Relaxed surfaces of TiCuSi (Pnma)

Miller indices refer to the conventional cell with roughly a = 6.2 Å, b = 3.7 Å, c = 7.1 Å. A slab's termination, or an adsorbate's site, needn't be the most stable one. Unless it was free, the lattice is the bulk crystal's, which may come from another functional.

A (210) slab with CO added as an adsorbate (CCu16OSi16Ti16), relaxed in RPBE with the first 28 atoms held:
50
Lattice="7.2158 0 0 0 9.8044 0 0 0 23.2948" pbc="T T F"
Si 0.89 0.307 6.084
Si 2.718 5.21 6.084
Ti 2.217 2.65 6.431
Ti 1.391 7.553 6.431
Cu 0.426 4.734 6.678
Cu 3.182 9.636 6.678
Cu 6.787 2.166 6.86
Cu 4.037 7.068 6.86
Si 4.499 1.703 7.276
Ti 4.867 4.328 7.315
Si 6.325 6.605 7.276
Ti 5.956 9.23 7.315
Si 0.856 3.239 8.543
Si 2.752 8.141 8.543
Ti 1.298 0.642 8.74
Ti 2.31 5.544 8.74
Cu 3.168 2.748 9.058
Cu 0.44 7.65 9.058
Cu 4.071 0.169 9.297
Cu 6.753 5.071 9.297
Ti 5.913 2.246 9.673
Ti 4.911 7.148 9.673
Si 4.486 4.548 9.869
Si 6.338 9.45 9.869
Si 2.73 1.258 10.926
Si 0.878 6.16 10.926
Ti 1.303 3.56 11.122
Ti 2.305 8.462 11.122
Cu 0.466 0.748 11.52
Cu 3.139 5.657 11.46
Cu 6.789 7.969 11.731
Cu 4.064 3.04 11.77
Ti 4.91 0.228 12.02
Ti 5.916 5.182 12.043
Si 4.474 7.457 12.242
Si 6.351 2.574 12.281
Si 2.7 4.168 13.419
Ti 1.262 6.393 13.477
Si 0.871 9.019 13.533
Ti 2.392 1.522 13.599
Cu 0.416 3.675 13.922
Cu 3.134 8.467 13.911
Cu 6.752 1.086 14.127
Cu 4.041 5.971 14.126
Ti 5.835 8.029 14.354
Ti 4.928 3.202 14.54
Si 4.51 0.441 14.628
Si 6.348 5.508 14.707
C 3.173 2.15 15.324
O 3.765 2.842 16.204

A (210) slab with CO added as an adsorbate (CCu16OSi16Ti16), relaxed in RPBE with the first 28 atoms held:
50
Lattice="7.2158 0 0 0 9.8044 0 0 0 23.2948" pbc="T T F"
Si 0.89 0.307 6.084
Si 2.718 5.21 6.084
Ti 2.217 2.65 6.431
Ti 1.391 7.553 6.431
Cu 0.426 4.734 6.678
Cu 3.182 9.636 6.678
Cu 6.787 2.166 6.86
Cu 4.037 7.068 6.86
Si 4.499 1.703 7.276
Ti 4.867 4.328 7.315
Si 6.325 6.605 7.276
Ti 5.956 9.23 7.315
Si 0.856 3.239 8.543
Si 2.752 8.141 8.543
Ti 1.298 0.642 8.74
Ti 2.31 5.544 8.74
Cu 3.168 2.748 9.058
Cu 0.44 7.65 9.058
Cu 4.071 0.169 9.297
Cu 6.753 5.071 9.297
Ti 5.913 2.246 9.673
Ti 4.911 7.148 9.673
Si 4.486 4.548 9.869
Si 6.338 9.45 9.869
Si 2.73 1.258 10.926
Si 0.878 6.16 10.926
Ti 1.303 3.56 11.122
Ti 2.305 8.462 11.122
Cu 0.461 0.734 11.496
Cu 3.145 5.641 11.495
Cu 4.048 3.057 11.737
Cu 6.775 7.958 11.733
Ti 4.903 0.261 12.052
Ti 5.915 5.163 12.055
Si 6.357 2.567 12.252
Si 4.47 7.469 12.258
Ti 2.348 1.469 13.479
Si 2.722 4.101 13.519
Ti 1.269 6.378 13.475
Si 0.889 9.003 13.512
Cu 0.438 3.631 13.933
Cu 3.175 8.538 13.928
Cu 6.799 1.076 14.116
Cu 4.038 5.97 14.118
Ti 5.001 3.158 14.367
Ti 5.824 8.052 14.446
Si 4.503 0.605 14.683
Si 6.337 5.48 14.704
C 5.181 7.953 16.461
O 4.852 7.882 17.568
